Relaxed structures: Cmcm ScGe(111) on F-43m HoNiSb(110)

2 cells of ScGe(111) on 2 of HoNiSb(110), with [11-2] along [001]; the film is strained by +2.1% and −4.9% in the plane and +1.0% along its normal. The learned potential PET-MAD placed the film on the substrate, for up to three pairs of terminations. DFT then relaxed up to 6 Å on each side of the interface, with the rest of the substrate held and the rest of the film rigid, and the same atoms of each slab alone.

The interface (20 Ge, 20 Ho, 20 Ni, 20 Sb and 20 Sc atoms), relaxed in r2SCAN+rVV10:
100
Lattice="0 6.2729 0 -8.8712 0 0 0 0 48" pbc="T T F"
Sb -6.654 0.062 6.955
Sb -2.218 0.062 6.955
Ho -6.656 3.187 7.012
Ho -2.221 3.187 7.012
Ni -4.439 1.501 7.207
Ni -0.004 1.501 7.207
Sb -4.438 3.149 9.251
Sb -0.002 3.149 9.251
Ni -6.654 4.68 9.269
Ni -2.218 4.68 9.269
Ho -4.435 6.272 9.275
Ho 0 6.272 9.275
Sb -6.653 0 11.51
Sb -2.218 0 11.51
Ni -4.436 1.568 11.51
Ni 0 1.568 11.51
Ho -6.653 3.136 11.51
Ho -2.218 3.136 11.51
Ho -4.436 0 13.727
Ho 0 0 13.727
Sb -4.436 3.136 13.727
Sb 0 3.136 13.727
Ni -6.653 4.705 13.727
Ni -2.218 4.705 13.727
Sb -6.653 0 15.945
Sb -2.218 0 15.945
Ni -4.436 1.568 15.945
Ni 0 1.568 15.945
Ho -6.653 3.136 15.945
Ho -2.218 3.136 15.945
Ho -4.436 0 18.163
Ho 0 0 18.163
Sb -4.436 3.136 18.163
Sb 0 3.136 18.163
Ni -6.653 4.705 18.163
Ni -2.218 4.705 18.163
Sb -6.653 0 20.381
Sb -2.218 0 20.381
Ni -4.436 1.568 20.381
Ni 0 1.568 20.381
Ho -6.653 3.136 20.381
Ho -2.218 3.136 20.381
Sb -8.87 3.127 22.632
Sb -4.432 3.122 22.628
Ni -6.653 4.678 22.616
Ni -2.216 4.679 22.593
Ho -8.863 6.259 22.574
Ho -4.444 6.253 22.565
Sb -2.228 0.061 24.711
Sb -6.65 0.029 24.779
Ni -8.853 1.539 24.8
Ni -4.45 1.524 24.783
Ho -6.641 3.17 24.904
Ho -2.216 3.197 24.92
Ho -0.117 5.954 26.912
Ho -4.346 5.902 26.954
Sb -8.864 2.803 27.108
Sb -4.421 2.805 27.089
Ni -6.629 4.178 27.679
Ni -2.198 3.667 28.054
Ge -6.711 0.017 29.151
Ge -2.223 5.785 29.164
Ge -6.62 2.581 29.495
Sc -8.604 4.431 29.612
Sc -4.086 1.424 29.7
Sc -0.316 1.384 30.022
Sc -4.788 4.573 30.117
Ge -2.282 3.353 30.37
Ge -4.852 0.557 32.105
Ge -0.375 3.728 32.121
Sc -2.336 5.668 32.136
Sc -6.731 2.506 32.223
Sc -7.459 5.691 32.755
Ge -0.53 1.323 32.879
Sc -3.067 2.541 32.872
Ge -5.006 4.476 32.938
Ge -7.513 1.712 34.727
Ge -3.078 4.848 34.727
Sc -5.034 0.498 34.847
Sc -0.599 3.634 34.847
Sc -1.384 0.56 35.501
Sc -5.819 3.697 35.501
Ge -3.346 2.482 35.62
Ge -7.781 5.619 35.62
Ge -1.443 2.883 37.391
Ge -5.879 6.02 37.391
Sc -7.837 1.659 37.526
Sc -3.401 4.795 37.526
Ge -1.659 0.514 38.237
Sc -4.164 1.719 38.169
Ge -6.094 3.651 38.237
Sc -8.599 4.855 38.169
Sc -1.746 2.851 40.141
Sc -6.182 5.987 40.141
Ge -8.717 0.831 40.227
Ge -4.282 3.968 40.227
Sc -6.887 2.851 40.714
Sc -2.452 5.988 40.714
Ge -4.334 1.623 41.018
Ge -8.77 4.76 41.018

The slab of F-43m HoNiSb(110) alone (20 Ho, 20 Ni and 20 Sb atoms), relaxed in r2SCAN+rVV10:
60
Lattice="0 6.2729 0 -8.8712 0 0 0 0 33.6" pbc="T T F"
Sb -6.654 0.062 6.698
Sb -2.218 0.062 6.698
Ho -6.656 3.187 6.755
Ho -2.221 3.187 6.755
Ni -4.439 1.501 6.95
Ni -0.004 1.501 6.95
Sb -4.438 3.149 8.994
Sb -0.002 3.149 8.994
Ni -6.654 4.68 9.013
Ni -2.218 4.68 9.013
Ho -4.435 6.272 9.018
Ho 0 6.272 9.018
Sb -6.653 0 11.253
Sb -2.218 0 11.253
Ni -4.436 1.568 11.253
Ni 0 1.568 11.253
Ho -6.653 3.136 11.253
Ho -2.218 3.136 11.253
Ho -4.436 0 13.471
Ho 0 0 13.471
Sb -4.436 3.136 13.471
Sb 0 3.136 13.471
Ni -6.653 4.705 13.471
Ni -2.218 4.705 13.471
Sb -6.653 0 15.689
Sb -2.218 0 15.689
Ni -4.436 1.568 15.689
Ni 0 1.568 15.689
Ho -6.653 3.136 15.689
Ho -2.218 3.136 15.689
Ho -4.436 0 17.907
Ho 0 0 17.907
Sb -4.436 3.136 17.907
Sb 0 3.136 17.907
Ni -6.653 4.705 17.907
Ni -2.218 4.705 17.907
Sb -6.653 0 20.124
Sb -2.218 0 20.124
Ni -4.436 1.568 20.124
Ni 0 1.568 20.124
Ho -6.653 3.136 20.124
Ho -2.218 3.136 20.124
Sb -4.435 3.132 22.337
Sb 0 3.132 22.337
Ni -6.653 4.711 22.328
Ni -2.218 4.711 22.328
Ho -4.436 6.262 22.34
Ho 0 6.262 22.34
Sb -6.653 0.022 24.563
Sb -2.217 0.022 24.563
Ni -4.435 1.507 24.55
Ni 0 1.507 24.55
Ho -6.653 3.137 24.562
Ho -2.217 3.137 24.562
Ni -6.653 4.682 26.559
Ni -2.217 4.682 26.559
Ho -4.435 0.013 26.747
Ho 0.001 0.013 26.747
Sb -4.435 3.167 26.853
Sb 0.001 3.167 26.853

The strained slab of Cmcm ScGe(111) alone (20 Ge and 20 Sc atoms), relaxed in r2SCAN+rVV10:
40
Lattice="0 6.2729 0 -8.8712 0 0 0 0 25.6" pbc="T T F"
Ge -6.591 2.555 6.933
Ge -2.155 5.692 6.933
Sc -4.048 1.327 7.247
Sc -8.484 4.464 7.247
Ge -6.632 0.194 7.682
Ge -2.197 3.331 7.682
Sc -0.292 1.331 7.847
Sc -4.727 4.468 7.847
Ge -4.784 0.543 9.734
Ge -0.349 3.68 9.734
Sc -6.715 2.46 9.788
Sc -2.279 5.596 9.788
Sc -3.049 2.529 10.429
Sc -7.485 5.665 10.429
Ge -0.564 1.301 10.581
Ge -5 4.438 10.581
Ge -7.536 1.682 12.351
Ge -3.101 4.819 12.351
Sc -5.057 0.468 12.471
Sc -0.622 3.604 12.471
Sc -1.407 0.53 13.124
Sc -5.842 3.667 13.124
Ge -3.369 2.453 13.244
Ge -7.804 5.589 13.244
Ge -1.466 2.854 15.015
Ge -5.902 5.99 15.015
Sc -7.86 1.629 15.15
Sc -3.424 4.765 15.15
Sc -4.187 1.689 15.793
Sc -8.622 4.826 15.793
Ge -1.681 0.485 15.861
Ge -6.117 3.621 15.861
Sc -1.769 2.821 17.764
Sc -6.205 5.958 17.764
Ge -8.741 0.801 17.85
Ge -4.305 3.938 17.85
Sc -6.91 2.822 18.338
Sc -2.475 5.958 18.338
Ge -4.357 1.593 18.642
Ge -8.793 4.73 18.642
